Relaxed surfaces of AgGa7Gd8O24 (P21/c)

Miller indices refer to the conventional cell with roughly a = 12.4 Å, b = 7.6 Å, c = 10.7 Å, beta = 113.7°. A slab's termination, or an adsorbate's site, needn't be the most stable one. Unless it was free, the lattice is the bulk crystal's, which may come from another functional.

A (100) slab (2 Ag, 14 Ga, 16 Gd and 48 O atoms), relaxed in r2SCAN with the first 32 atoms held:
80
Lattice="7.5747 0 0 0 10.6844 0 0 0 26.1549" pbc="T T F"
Gd 5.664 0.358 11.329
Gd 5.698 5.7 11.329
O 1.859 3.658 11.514
O 1.928 9 11.514
Ga 0.021 3.07 11.735
Ga 3.781 3.134 11.718
Ga 3.766 8.412 11.735
Ga 0.007 8.477 11.718
O 5.715 2.578 11.878
O 5.647 7.92 11.878
Gd 1.915 0.514 12.1
Gd 1.873 5.856 12.1
O 4.167 4.724 12.781
O 7.191 4.714 12.818
O 4.171 10.056 12.818
O 7.195 10.066 12.781
O 0.408 2.034 13.395
O 3.379 7.376 13.395
O 3.439 2.074 13.468
O 0.348 7.416 13.468
Gd 5.667 3.194 14.138
Gd 5.695 8.536 14.138
O 1.877 5.265 14.366
O 1.91 10.607 14.366
Ga 0.013 0.437 14.51
Ga 3.801 0.446 14.513
Ga 3.774 5.779 14.51
Ga 7.561 5.788 14.513
O 5.697 0.96 14.657
O 5.665 6.302 14.657
Gd 1.908 3.032 14.885
Gd 1.879 8.374 14.885
O 3.638 2.113 7.865
O 0.149 7.455 7.865
O 0.165 2.076 8.031
O 3.622 7.418 8.031
Gd 5.691 2.939 8.548
Gd 5.671 8.281 8.548
O 1.96 5.08 8.581
O 1.828 10.422 8.581
Ag 3.766 0.304 8.725
Ag 0.021 5.646 8.725
Ga 0.154 0.488 9.017
O 5.704 0.769 8.967
Ga 3.633 5.83 9.017
O 5.658 6.111 8.967
Gd 1.956 2.92 9.2
Gd 1.831 8.262 9.2
O 4.167 4.173 9.907
O 7.195 9.515 9.907
O 7.133 4.07 9.983
O 4.229 9.412 9.983
O 0.371 1.428 10.678
O 3.416 6.77 10.678
O 3.417 1.561 10.758
O 0.371 6.904 10.758
O 4.125 4.166 15.521
O 7.212 4.168 15.527
O 4.15 9.51 15.527
O 7.237 9.508 15.521
O 0.381 1.544 16.222
O 3.407 6.887 16.222
O 3.431 1.544 16.253
O 0.356 6.886 16.253
Gd 5.679 0.411 17.047
Gd 5.683 5.753 17.047
Ga 3.905 3.243 17.195
Ga 7.463 3.245 17.186
O 1.892 3.437 17.235
Ga 3.899 8.587 17.186
Ga 7.457 8.585 17.195
O 1.895 8.779 17.235
O 5.687 2.598 17.498
O 5.675 7.94 17.498
Gd 1.897 0.324 17.608
Gd 1.89 5.666 17.608
O 3.936 4.845 18.178
O 7.427 4.844 18.182
O 3.935 10.187 18.182
O 7.426 10.187 18.178

A (101) slab (4 Ag, 28 Ga, 32 Gd and 96 O atoms), relaxed in r2SCAN:
160
Lattice="7.5747 0 0 0 19.4053 0 0 0 27.9441" pbc="T T F"
O 2.646 2.418 7.591
O 4.241 18.711 7.849
Ga 3.801 1.101 7.906
O 5.518 1.763 8.183
Gd 1.883 10.434 8.266
O 5.841 16.393 8.279
O 0.353 8.531 8.359
O 3.401 8.526 8.358
Gd 5.687 7.245 8.523
Ga 3.889 16.961 8.516
O 1.933 17.185 8.452
O 1.83 12.669 8.555
Ga 0.168 16.522 8.6
O 4.17 5.65 8.829
O 7.166 5.585 8.809
Gd 5.598 3.76 9.046
Gd 1.874 6.954 8.985
Ag 3.796 13.057 9.027
O 3.969 11.042 9.221
O 7.397 11.088 9.332
O 3.607 15.083 9.315
Gd 1.834 2.874 9.543
Ga 0.129 12.963 9.453
O 0.324 14.882 9.493
Gd 5.868 19.291 9.531
O 5.746 13.298 9.668
O 0.418 1.038 9.832
O 3.34 1 9.852
O 7.361 17.687 9.989
O 5.658 8.79 10.058
Ga 3.757 9.195 10.17
Ga 7.557 9.273 10.161
O 1.861 5.115 10.35
Gd 1.866 18.713 10.304
O 1.89 9.717 10.374
O 4.25 17.495 10.383
Gd 5.676 15.474 10.461
O 4.117 3.54 10.69
O 7.132 3.535 10.768
Ga 3.74 5.447 10.835
Ga 7.573 5.45 10.823
O 0.377 7.4 10.905
O 3.362 7.39 10.916
Gd 2.055 14.808 11.096
O 5.67 5.841 11.231
Gd 5.589 11.569 11.214
O 5.701 1.113 11.42
O 0.471 12.917 11.363
O 3.438 12.879 11.52
Ga 3.775 1.623 11.597
Ga 7.573 1.687 11.607
O 1.871 2.236 11.8
O 1.941 16.948 11.847
O 4.139 9.914 11.972
O 7.158 9.941 11.97
Gd 1.944 11.271 12.071
Gd 5.688 7.905 12.227
O 7.104 15.347 12.386
O 4.181 15.42 12.367
Ag 7.563 17.312 12.37
Ga 3.823 17.355 12.357
O 3.396 19.237 12.475
O 0.413 19.285 12.468
Gd 1.88 7.338 12.704
Gd 5.673 4.002 12.757
O 3.407 5.345 12.85
O 0.396 5.338 12.87
O 5.654 17.7 12.95
O 5.727 13.028 13.029
O 4.207 2.415 13.242
Ga 0.023 13.575 13.219
Ga 3.816 13.606 13.242
O 1.885 14.137 13.401
O 7.183 2.375 13.466
Gd 1.913 3.673 13.519
O 1.896 9.469 13.549
Gd 5.677 0.46 13.692
O 7.229 7.851 13.896
Ga 7.569 9.803 13.932
O 4.192 7.833 13.962
Ga 3.782 9.771 14.01
O 0.405 11.741 13.981
O 3.442 11.723 14.047
Gd 1.89 19.114 14.251
O 5.683 10.105 14.395
Gd 5.7 15.902 14.424
O 5.673 5.438 14.542
O 3.395 17.199 14.478
Ga 0.028 5.968 14.701
Ga 3.81 5.999 14.724
O 0.42 17.159 14.702
O 1.94 6.547 14.914
O 1.867 1.874 14.993
O 4.184 14.236 15.073
O 7.195 14.229 15.093
Gd 5.668 12.237 15.239
Gd 1.886 15.572 15.186
O 4.201 0.289 15.476
O 7.183 0.337 15.469
Ga 0.036 2.22 15.586
Ag 3.775 2.262 15.573
O 0.394 4.155 15.576
O 3.316 4.227 15.557
Gd 1.9 11.669 15.716
Gd 5.732 8.303 15.872
O 3.371 9.634 15.973
O 0.352 9.66 15.972
O 5.729 2.627 16.096
O 5.658 17.338 16.144
Ga 3.786 17.887 16.336
Ga 7.563 17.951 16.347
O 7.225 6.696 16.423
O 1.914 18.461 16.524
O 4.258 6.658 16.58
Gd 1.802 8.006 16.729
O 1.882 13.733 16.713
Gd 5.842 4.767 16.847
O 4.164 12.175 17.038
O 7.149 12.184 17.027
Ga 3.786 14.124 17.121
Ga 7.527 14.127 17.108
O 3.345 16.039 17.175
O 0.329 16.035 17.254
Gd 1.889 4.101 17.481
Gd 5.653 0.861 17.637
O 0.462 2.08 17.56
O 5.677 9.857 17.569
O 5.649 14.46 17.594
Ga 3.77 10.301 17.782
Ga 7.544 10.379 17.773
O 1.871 10.784 17.885
O 3.574 1.887 17.953
O 4.205 18.537 18.111
O 7.127 18.574 18.092
O 1.959 6.277 18.275
Gd 2.081 0.283 18.412
Gd 5.621 16.7 18.4
O 4.111 4.692 18.45
Ga 3.916 6.611 18.491
O 7.394 4.492 18.629
O 3.609 8.486 18.611
O 0.181 8.532 18.723
Ag 0.009 6.517 18.916
Gd 1.811 15.814 18.897
Gd 5.661 12.62 18.958
O 0.383 13.925 19.115
O 3.379 13.99 19.135
Ga 3.956 3.052 19.343
Ga 0.101 2.614 19.427
O 5.617 6.905 19.389
Gd 1.899 12.329 19.42
O 5.72 2.389 19.49
O 4.141 11.044 19.585
O 7.189 11.049 19.585
O 2.053 3.181 19.664
Gd 5.671 9.14 19.677
O 1.731 17.811 19.761
Ga 0.013 18.473 20.037
O 0.454 0.864 20.094
O 6.434 17.156 20.353

A (011) slab (4 Ag, 28 Ga, 32 Gd and 96 O atoms), relaxed in r2SCAN with the first 65 atoms held:
160
Lattice="12.4316 0 0 4.3383 12.3576 0 0 0 28.9458" pbc="T T F"
O 3.515 2.084 12.026
Gd 2.898 4.584 12.016
O 8.406 4.552 12.024
O 5.209 4.286 12.253
O 14.068 7.972 12.318
O 6.283 1.626 12.421
Ga 10.262 0.786 12.592
Gd 11.806 3.823 12.618
Ga 12.432 6.965 12.592
Gd 13.057 10.106 12.566
O 6.149 12.303 12.763
O 10.795 5.957 12.866
O 7.223 9.643 12.932
Gd 9.534 9.345 13.169
O 4.026 9.377 13.16
O 8.917 11.845 13.158
O 13.549 5.346 13.342
Ga 8.778 6.088 13.281
Ga 10.947 12.259 13.27
Gd 8.006 2.804 13.445
O 3.98 6.59 13.364
O 8.626 0.27 13.5
O 10.314 2.44 13.659
O 1.086 2.536 13.675
O 6.748 6.093 13.709
Gd 5.841 8.178 14.029
O 15.718 12.015 13.973
Gd 4.421 1.876 14.125
Ga 5.131 5.032 14.075
O 11.168 10.574 14.072
Ga 7.301 11.227 14.096
O 3.464 3.994 14.38
O 12.38 7.586 14.46
O 9.177 7.578 14.557
O 14.129 9.824 14.63
O 8.999 4.893 14.713
O 6.244 3.484 14.806
Gd 14.689 7.289 14.759
Ga 1.527 4.016 14.853
Ga 3.696 10.221 14.886
Gd 0.729 0.753 15.041
O 5.633 10.673 15.025
O 6.236 0.736 15.07
O 3.04 0.449 15.271
O 11.96 4.165 15.3
O 8.414 10.134 15.413
Gd 10.888 6.235 15.541
Ag 10.262 3.107 15.585
Ag 12.432 9.286 15.585
Gd 13.976 12.337 15.629
O 4.018 8.438 15.756
O 8.565 2.049 15.869
O 5.054 5.766 15.898
Gd 7.365 5.462 16.128
O 14.288 5.478 16.099
O 6.798 7.899 16.144
Ga 6.566 2.198 16.316
Ga 8.735 8.352 16.283
O 1.849 2.73 16.363
Gd 10.175 11.283 16.41
O 11.526 1.322 16.456
O 10.734 8.748 16.539
O 15.686 10.994 16.612
O 12.483 10.986 16.71
O 4.629 2.221 16.789
O 5.567 10.008 7.677
O 2.974 7.331 8.21
O 12.525 2.759 8.448
O 1.837 4.909 8.57
Ga 5.714 11.319 8.836
O 9.297 0.194 8.923
Gd 4.835 8.346 8.854
Gd 2.31 2.654 8.996
Ga 3.588 5.665 9.045
O 5.381 6.154 8.968
O 10.985 8.176 9.229
O 2.276 0.475 9.34
Ag 12.455 4.52 9.394
O 16.396 11.852 9.42
O 8.509 5.388 9.525
Ag 14.598 10.822 9.451
Gd 11.048 1.516 9.633
Gd 13.752 7.686 9.616
O 5.178 1.073 9.938
O 3.965 3.862 9.881
O 12.949 9.78 9.919
O 6.97 3.115 10.147
Gd 7.448 0.8 10.183
O 3.283 9.221 10.338
Ga 8.759 3.757 10.394
O 10.775 3.908 10.377
Gd 10.136 6.567 10.423
Ga 10.958 9.605 10.363
O 6.288 10.396 10.434
O 12.471 6.125 10.688
O 3.084 6.432 10.745
Gd 6.561 5.676 10.82
O 9.013 9.85 10.792
Ga 5.219 2.717 10.941
O 1.316 3.201 11.034
Gd 8.185 12.036 10.964
O 9.212 1.946 11.164
O 5.662 7.847 11.248
Ga 7.266 8.952 11.194
O 11.243 11.299 11.373
O 11.997 1.289 11.709
O 8.393 7.361 11.739
O 14.549 11.533 11.665
Gd 4.348 11.147 11.758
Ga 3.592 7.879 11.879
O 11.359 8.52 11.963
Ga 1.571 1.679 12.083
Ga 3.058 1.16 16.999
Gd 3.724 4.353 17.045
O 9.144 6.593 17.109
Ga 5.014 7.387 17.066
Gd 6.548 10.396 17.16
O 7.05 3.645 17.415
O 1.508 0.248 17.527
O 10.215 3.841 17.589
Gd 12.515 3.349 17.71
O 13.614 8.016 17.66
O 11.914 5.841 17.758
Ga 13.909 6.234 17.836
O 8.429 12.058 17.756
O 6.955 0.857 17.889
Ga 11.495 0.286 18.069
O 3.509 6.617 18.072
O 8.401 9.232 18.122
O 5.251 8.899 18.173
O 9.579 0.389 18.252
Ga 10.137 5.625 18.521
O 6.277 6.176 18.461
Gd 15.229 9.567 18.512
Ga 12.398 11.586 18.537
Gd 8.695 2.452 18.592
O 1.814 4.568 18.658
Gd 11.644 8.595 18.691
O 10.642 10.663 18.703
Ga 6.636 4.406 19.119
O 12.151 1.769 19.157
O 4.71 4.084 19.15
Ga 8.779 10.9 19.268
O 4.038 11.38 19.272
Gd 5.205 1.56 19.364
O 8.543 4.983 19.38
Gd 8.002 7.342 19.414
O 13.204 10.152 19.357
O 2.877 2.14 19.621
O 10.261 7.141 19.646
O 6.738 10.679 19.714
Gd 1.437 0.402 19.799
O 6.995 2.788 20.006
Ga 2.967 3.924 20.034
Ga 5.5 9.331 20.038
Gd 4.442 6.609 20.186
O 3.776 8.739 20.379
O 8.997 12.202 20.496
O 6.377 7.859 20.764
O 3.176 5.205 21.224

A (110) slab (4 Ag, 28 Ga, 32 Gd and 96 O atoms), relaxed in r2SCAN with the first 59 atoms held:
160
Lattice="10.6844 0 0 -5.0478 13.6543 0 0 0 27.7795" pbc="T T F"
Ga 0.294 5.25 11.582
Ag 5.637 5.25 11.582
Ga 0.446 12.072 11.594
Ga 5.779 12.083 11.57
O 2.578 8.817 11.725
O -2.764 8.854 11.669
Gd 0.231 2.112 11.786
Gd 5.573 2.131 11.758
O -1.251 6.391 11.861
O 4.024 6.435 11.863
O 1.217 0.045 12.202
O 6.55 0.074 12.226
O -1.151 12.78 12.542
O 4.151 12.752 12.451
O 1.429 6.466 12.873
Gd 3.194 10.724 12.938
O -0.323 4.039 13.006
O 6.901 6.643 12.998
Gd -2.148 10.708 12.962
Ga 2.861 0.721 13.14
Ga 8.139 0.744 13.138
O 5.019 3.998 13.068
Ga -2.208 7.648 13.189
Ga 3.07 7.655 13.211
O 6.302 11.157 13.225
O 0.96 11.139 13.252
Gd 2.831 4.562 13.413
Gd 8.173 4.575 13.394
O -0.619 8.747 13.457
O 4.714 8.78 13.474
O 1.907 2.435 13.747
O 7.182 2.453 13.787
O 9.714 1.306 13.992
O 4.502 1.491 14.108
O -3.268 8.915 14.445
O 2.034 8.821 14.454
Gd 0.37 13.022 14.513
Gd 5.712 13.045 14.478
O 3.658 6.451 14.617
Ag 0.294 3.149 14.733
Ga 5.637 3.149 14.733
O -1.685 6.412 14.675
Ga 0.437 9.967 14.743
Ga 5.788 9.985 14.723
O -2.774 13.54 14.792
O 2.568 13.502 14.85
Gd 0.514 6.907 14.989
Gd 5.856 6.931 14.953
O -1.191 11.038 15.022
O 4.191 11.132 15.013
O 6.771 4.808 15.359
O 1.559 4.992 15.475
O 4.091 3.846 15.68
O -1.318 3.863 15.719
O -3.84 11.206 16.01
O 1.512 11.172 15.993
Gd 3.1 1.724 16.073
Gd 8.442 1.736 16.054
O 5.265 8.814 16.215
O 4.761 1.922 7.62
O -0.721 5.954 7.913
O 4.864 5.966 7.907
O -3.79 13.068 8.037
O 1.769 12.988 8.111
Gd 5.625 3.83 8.203
Gd 0.058 3.912 8.248
Ag 0.366 7.536 8.383
Ga 5.686 0.688 8.482
O 9.539 1.918 8.492
O 3.677 10.803 8.497
O 2.155 4.143 8.619
O 7.815 4.151 8.599
Ga 5.564 7.479 8.633
O -1.678 11.027 8.574
Ga 0.152 0.662 8.706
Gd 5.779 11.109 8.665
Gd 0.506 11.189 8.713
O 6.624 8.977 8.876
O 1.363 9.138 9.124
O 4.053 8.043 9.553
O -1.295 8.175 9.593
O 1.372 1.69 9.722
O 6.691 1.769 9.696
Gd 3.151 5.911 9.738
Gd -2.17 6.018 9.799
Ga 8.283 2.85 9.886
Ga 3.143 9.686 9.879
Ga -2.216 9.818 9.885
O -0.14 13.18 9.886
O 5.148 13.042 9.957
Gd -2.351 13.234 10
Ga 2.728 2.971 10.076
O 4.422 3.78 10.055
Gd 2.956 13.311 10.121
O 1.02 6.458 10.195
O 6.358 6.568 10.153
O -0.724 4.078 10.315
O -3.399 11.337 10.607
O 1.966 11.377 10.665
O 4.717 10.445 10.991
O -0.636 10.526 11.024
O 8.759 1.668 11.34
O 7.245 4.06 11.327
O 3.391 1.617 11.403
O 1.867 4.088 11.384
Gd 0.362 8.414 11.389
Gd 5.702 8.426 11.477
Ga -2.208 12.264 16.209
Ga 3.191 12.286 16.244
Ga 8.337 5.533 16.306
Ga 3.087 5.577 16.313
O -0.082 8.773 16.295
O 0.951 2.261 16.527
O 6.315 2.353 16.54
Gd -2.315 9.138 16.455
Gd 3.052 9.184 16.478
O -0.639 13.313 16.467
O 4.799 13.474 16.571
O 7.332 7.113 16.864
O 2.058 7.219 16.983
O -0.802 6.195 17.27
O 4.588 6.259 17.268
O -3.157 13.465 17.558
O -1.629 11.046 17.733
O 3.769 11.124 17.735
O 2.215 13.433 17.694
Gd 0.207 4.268 17.766
Ga 0.328 1.001 17.912
Gd 5.576 4.387 17.943
Ag 5.717 1.088 18.014
O 7.781 4.45 18.012
O 2.386 4.587 17.97
Gd 0.516 11.667 17.97
O 9.528 2.171 18.084
O 4.148 2.288 18.118
Ga 5.789 7.863 18.08
Ga 0.473 8.02 18.105
Gd 5.965 11.576 18.053
O 6.824 9.458 18.389
O 1.487 9.638 18.449
O 4.047 8.585 18.907
O -1.3 8.565 18.954
Ga 2.982 3.288 19.214
Gd -2.143 6.402 19.208
Gd 3.04 6.495 19.215
Ga 8.537 3.199 19.337
O 6.342 6.585 19.315
Ga -2.308 10.074 19.253
Ga 3.089 10.145 19.291
O -0.129 13.418 19.333
O 5.517 13.438 19.314
O 1.69 2.013 19.375
O 0.941 6.836 19.434
Gd -2.334 13.594 19.616
Gd 3.332 13.591 19.686
O -0.985 4.522 19.771
O 4.133 4.518 19.869
O 7.543 1.934 20.086
O -2.946 11.538 20.08
O 2.777 11.561 20.317
